Relaxed structures from a DFT study of cyclo[C(CHC)CHCHCHCH] adsorbed on Mo(110)

They can include metastable forms and reference structures, such as a clean host or a free molecule. Learned potentials proposed many of the starting structures, and made any amorphous part.

A slab (C7H5Mo64), relaxed in rev-vdW-DF2 with the first 32 atoms held:
76
Lattice="10.9074 0 0 -3.6358 10.2836 0 0 0 22.5" pbc="T T F"
Mo 0 0 6
Mo 2.727 0 6
Mo 5.454 0 6
Mo 8.181 0 6
Mo -0.909 2.571 6
Mo 1.818 2.571 6
Mo 4.545 2.571 6
Mo 7.272 2.571 6
Mo -1.818 5.142 6
Mo 0.909 5.142 6
Mo 3.636 5.142 6
Mo 6.363 5.142 6
Mo -2.727 7.713 6
Mo 0 7.713 6
Mo 2.727 7.713 6
Mo 5.454 7.713 6
Mo 0.909 1.285 8.226
Mo 3.636 1.285 8.226
Mo 6.363 1.285 8.226
Mo 9.089 1.285 8.226
Mo 0 3.856 8.226
Mo 2.727 3.856 8.226
Mo 5.454 3.856 8.226
Mo 8.181 3.856 8.226
Mo -0.909 6.427 8.226
Mo 1.818 6.427 8.226
Mo 4.545 6.427 8.226
Mo 7.272 6.427 8.226
Mo -1.818 8.998 8.226
Mo 0.909 8.998 8.226
Mo 3.636 8.998 8.226
Mo 6.363 8.998 8.226
Mo -0.9 2.599 10.432
Mo -1.794 5.176 10.424
Mo 2.71 7.685 10.434
Mo 1.815 10.252 10.434
Mo 10.898 0.01 10.477
Mo 1.826 2.563 10.462
Mo 4.556 2.558 10.482
Mo 7.275 2.571 10.479
Mo 0.921 5.14 10.463
Mo 3.652 5.125 10.476
Mo 6.373 5.138 10.46
Mo -0.009 7.713 10.463
Mo 5.438 7.708 10.451
Mo 8.154 7.733 10.481
Mo -0.916 10.28 10.456
Mo 4.54 10.271 10.496
Mo 0.918 1.272 12.621
Mo 3.634 1.271 12.593
Mo 9.202 1.359 12.646
Mo 2.727 3.844 12.619
Mo 0.05 3.891 12.574
Mo 8.18 3.881 12.604
Mo -0.907 6.407 12.583
Mo 1.843 6.445 12.584
Mo 4.581 6.377 12.592
Mo 7.268 6.431 12.587
Mo -1.8 9.001 12.609
Mo 0.894 8.98 12.582
Mo 3.663 9.033 12.629
Mo 6.286 1.193 12.694
Mo 5.445 3.848 12.741
Mo 6.352 8.956 12.812
C 6.838 2.853 13.941
C 7.52 0.06 14.59
C 8.095 2.566 14.605
C 4.704 9.087 14.704
C 8.495 1.169 14.755
C 9.817 0.632 14.912
C 6.106 9.458 14.961
H 6.6 0.128 15.192
H 4.293 8.204 15.203
H -0.237 1.198 15.294
H 8.602 3.294 15.259
H 6.751 8.863 15.609

A slab (C7H5Mo64), relaxed in rev-vdW-DF2 with the first 32 atoms held:
76
Lattice="10.9074 0 0 -3.6358 10.2836 0 0 0 22.5" pbc="T T F"
Mo 0 0 6
Mo 2.727 0 6
Mo 5.454 0 6
Mo 8.181 0 6
Mo -0.909 2.571 6
Mo 1.818 2.571 6
Mo 4.545 2.571 6
Mo 7.272 2.571 6
Mo -1.818 5.142 6
Mo 0.909 5.142 6
Mo 3.636 5.142 6
Mo 6.363 5.142 6
Mo -2.727 7.713 6
Mo 0 7.713 6
Mo 2.727 7.713 6
Mo 5.454 7.713 6
Mo 0.909 1.285 8.226
Mo 3.636 1.285 8.226
Mo 6.363 1.285 8.226
Mo 9.089 1.285 8.226
Mo 0 3.856 8.226
Mo 2.727 3.856 8.226
Mo 5.454 3.856 8.226
Mo 8.181 3.856 8.226
Mo -0.909 6.427 8.226
Mo 1.818 6.427 8.226
Mo 4.545 6.427 8.226
Mo 7.272 6.427 8.226
Mo -1.818 8.998 8.226
Mo 0.909 8.998 8.226
Mo 3.636 8.998 8.226
Mo 6.363 8.998 8.226
Mo 8.19 0.028 10.434
Mo 7.296 2.598 10.43
Mo 0.01 7.68 10.45
Mo 8.179 7.709 10.444
Mo 5.46 0.007 10.474
Mo -0.896 2.572 10.466
Mo 1.829 2.562 10.471
Mo 4.555 2.566 10.464
Mo 0.905 5.126 10.452
Mo 9.083 5.143 10.47
Mo 3.624 5.154 10.474
Mo 6.344 5.155 10.469
Mo 2.729 7.72 10.475
Mo 5.449 7.725 10.465
Mo -3.633 10.279 10.457
Mo -0.903 10.272 10.471
Mo 0.902 1.269 12.621
Mo 6.358 1.274 12.615
Mo 9.124 1.287 12.582
Mo -0.001 3.848 12.594
Mo 2.736 3.808 12.591
Mo 8.173 3.827 12.586
Mo 5.444 3.858 12.58
Mo -0.95 6.391 12.569
Mo 7.27 6.422 12.606
Mo -1.849 8.989 12.589
Mo 6.395 8.984 12.593
Mo 3.602 1.296 12.734
Mo 1.821 6.403 12.72
Mo 4.561 6.439 12.71
Mo 0.818 8.935 12.651
Mo 3.693 9.017 12.67
C 4.969 0.358 13.949
C 2.551 10.184 14.595
C 1.527 7.83 14.738
C 2.686 8.726 14.709
C 3.429 6.504 14.835
C 3.899 7.902 14.771
C 1.987 6.487 14.964
H 0.536 8.176 15.058
H 4.039 5.692 15.24
H 6.757 0.518 15.307
H 4.81 8.223 15.278
H 1.412 5.696 15.44

A slab (C7H5Mo64), relaxed in rev-vdW-DF2 with the first 32 atoms held:
76
Lattice="10.9074 0 0 -3.6358 10.2836 0 0 0 22.5" pbc="T T F"
Mo 0 0 6
Mo 2.727 0 6
Mo 5.454 0 6
Mo 8.181 0 6
Mo -0.909 2.571 6
Mo 1.818 2.571 6
Mo 4.545 2.571 6
Mo 7.272 2.571 6
Mo -1.818 5.142 6
Mo 0.909 5.142 6
Mo 3.636 5.142 6
Mo 6.363 5.142 6
Mo -2.727 7.713 6
Mo 0 7.713 6
Mo 2.727 7.713 6
Mo 5.454 7.713 6
Mo 0.909 1.285 8.226
Mo 3.636 1.285 8.226
Mo 6.363 1.285 8.226
Mo 9.089 1.285 8.226
Mo 0 3.856 8.226
Mo 2.727 3.856 8.226
Mo 5.454 3.856 8.226
Mo 8.181 3.856 8.226
Mo -0.909 6.427 8.226
Mo 1.818 6.427 8.226
Mo 4.545 6.427 8.226
Mo 7.272 6.427 8.226
Mo -1.818 8.998 8.226
Mo 0.909 8.998 8.226
Mo 3.636 8.998 8.226
Mo 6.363 8.998 8.226
Mo 5.481 0.025 10.426
Mo 9.059 5.093 10.416
Mo -0.009 7.701 10.428
Mo 8.183 0.011 10.472
Mo -0.9 2.554 10.47
Mo 1.821 2.567 10.45
Mo 4.549 2.574 10.475
Mo 7.273 2.577 10.456
Mo 0.898 5.142 10.484
Mo 6.348 5.145 10.465
Mo 3.618 5.154 10.46
Mo -2.717 7.695 10.477
Mo 2.711 7.72 10.482
Mo 5.445 7.724 10.461
Mo -3.613 10.269 10.458
Mo -0.892 10.268 10.487
Mo 0.947 1.267 12.609
Mo 9.127 1.289 12.573
Mo 3.611 1.389 12.621
Mo 0.008 3.834 12.604
Mo 2.717 3.89 12.613
Mo 5.453 3.901 12.591
Mo 8.175 3.857 12.582
Mo -0.974 6.345 12.637
Mo 4.502 6.444 12.599
Mo 7.281 6.426 12.61
Mo 0.975 9.039 12.632
Mo 6.414 8.986 12.599
Mo 6.352 1.304 12.727
Mo 1.781 6.426 12.676
Mo -1.795 9.012 12.664
Mo 3.701 8.997 12.679
C 0.021 7.566 13.922
C -0.064 8.783 14.657
C 2.47 9.12 14.737
C 6.995 0.002 14.825
C 4.811 0.802 14.784
C 1.1 9.624 14.8
C 6.187 1.196 14.968
H -1.038 9.176 15.027
H 3.964 1.455 15.055
H 2.725 8.143 15.156
H 4.373 10.224 15.218
H 6.525 2.116 15.441

A slab (C7H5Mo64), relaxed in rev-vdW-DF2 with the first 32 atoms held:
76
Lattice="10.9074 0 0 -3.6358 10.2836 0 0 0 22.5" pbc="T T F"
Mo 0 0 6
Mo 2.727 0 6
Mo 5.454 0 6
Mo 8.181 0 6
Mo -0.909 2.571 6
Mo 1.818 2.571 6
Mo 4.545 2.571 6
Mo 7.272 2.571 6
Mo -1.818 5.142 6
Mo 0.909 5.142 6
Mo 3.636 5.142 6
Mo 6.363 5.142 6
Mo -2.727 7.713 6
Mo 0 7.713 6
Mo 2.727 7.713 6
Mo 5.454 7.713 6
Mo 0.909 1.285 8.226
Mo 3.636 1.285 8.226
Mo 6.363 1.285 8.226
Mo 9.089 1.285 8.226
Mo 0 3.856 8.226
Mo 2.727 3.856 8.226
Mo 5.454 3.856 8.226
Mo 8.181 3.856 8.226
Mo -0.909 6.427 8.226
Mo 1.818 6.427 8.226
Mo 4.545 6.427 8.226
Mo 7.272 6.427 8.226
Mo -1.818 8.998 8.226
Mo 0.909 8.998 8.226
Mo 3.636 8.998 8.226
Mo 6.363 8.998 8.226
Mo 7.266 2.536 10.427
Mo 1.822 2.602 10.428
Mo 4.548 2.571 10.449
Mo 0.011 7.75 10.423
Mo 4.54 10.257 10.445
Mo 2.703 0.02 10.478
Mo 5.445 0.002 10.456
Mo 10.894 0.007 10.487
Mo -0.896 2.587 10.477
Mo -1.804 5.148 10.454
Mo 3.649 5.15 10.463
Mo 6.383 5.133 10.478
Mo 0.909 5.18 10.457
Mo -2.715 7.709 10.491
Mo 2.732 7.709 10.472
Mo 5.477 7.699 10.477
Mo 9.005 1.221 12.649
Mo 3.633 1.292 12.604
Mo 6.321 1.277 12.584
Mo 2.771 3.848 12.57
Mo 8.136 3.836 12.643
Mo 5.448 3.857 12.613
Mo 1.795 6.422 12.588
Mo 4.59 6.416 12.614
Mo -1.794 8.964 12.608
Mo 0.89 8.977 12.601
Mo 3.598 8.972 12.565
Mo 0.94 1.346 12.733
Mo 0.034 3.853 12.653
Mo -0.928 6.389 12.707
Mo 7.25 6.453 12.667
Mo 6.394 8.984 12.658
C -1.563 5.015 14.028
C 0.013 2.546 14.633
C 9.952 0.385 14.726
C 9.426 2.67 14.741
C 0.342 1.102 14.799
C 8.766 3.968 14.817
C 8.876 1.348 14.9
H 6.224 9.639 15.107
H 0.615 3.274 15.191
H 7.885 1.122 15.296
H 1.121 0.784 15.498
H 7.964 4.132 15.546

A slab (C7H5Mo64), relaxed in rev-vdW-DF2 with the first 32 atoms held:
76
Lattice="10.9074 0 0 -3.6358 10.2836 0 0 0 22.5" pbc="T T F"
Mo 0 0 6
Mo 2.727 0 6
Mo 5.454 0 6
Mo 8.181 0 6
Mo -0.909 2.571 6
Mo 1.818 2.571 6
Mo 4.545 2.571 6
Mo 7.272 2.571 6
Mo -1.818 5.142 6
Mo 0.909 5.142 6
Mo 3.636 5.142 6
Mo 6.363 5.142 6
Mo -2.727 7.713 6
Mo 0 7.713 6
Mo 2.727 7.713 6
Mo 5.454 7.713 6
Mo 0.909 1.285 8.226
Mo 3.636 1.285 8.226
Mo 6.363 1.285 8.226
Mo 9.089 1.285 8.226
Mo 0 3.856 8.226
Mo 2.727 3.856 8.226
Mo 5.454 3.856 8.226
Mo 8.181 3.856 8.226
Mo -0.909 6.427 8.226
Mo 1.818 6.427 8.226
Mo 4.545 6.427 8.226
Mo 7.272 6.427 8.226
Mo -1.818 8.998 8.226
Mo 0.909 8.998 8.226
Mo 3.636 8.998 8.226
Mo 6.363 8.998 8.226
Mo 0.037 0.011 10.426
Mo 2.741 0.009 10.45
Mo 1.825 2.579 10.448
Mo 3.617 5.102 10.428
Mo 5.427 7.693 10.432
Mo -0.902 2.564 10.473
Mo 4.553 2.562 10.47
Mo 7.279 2.568 10.459
Mo 0.897 5.143 10.465
Mo 6.349 5.141 10.482
Mo 9.077 5.146 10.458
Mo -0.021 7.724 10.469
Mo 2.718 7.702 10.471
Mo 8.169 7.716 10.48
Mo 1.829 10.277 10.458
Mo 4.561 10.27 10.489
Mo 0.947 1.278 12.628
Mo 3.676 1.288 12.59
Mo 6.399 1.254 12.618
Mo 9.034 1.303 12.638
Mo 8.181 3.847 12.618
Mo -0.012 3.869 12.591
Mo 2.736 3.87 12.576
Mo 5.453 3.875 12.612
Mo -0.929 6.414 12.615
Mo 1.805 6.427 12.595
Mo 4.505 6.4 12.634
Mo 7.344 6.392 12.641
Mo 0.906 8.993 12.611
Mo 6.384 8.996 12.605
Mo 3.594 9.009 12.713
Mo -1.758 9.01 12.755
C 4.971 7.968 13.953
C 10.216 0.247 14.593
C 6.249 7.968 14.609
C 0.465 1.125 14.819
C 7.051 9.148 14.781
C 1.633 0.287 14.922
H 9.205 0.54 14.938
H 6.721 7.009 14.932
C -2.393 9.176 14.946
H 2.593 0.644 15.295
H 0.388 2.102 15.295
H -1.842 8.414 15.5
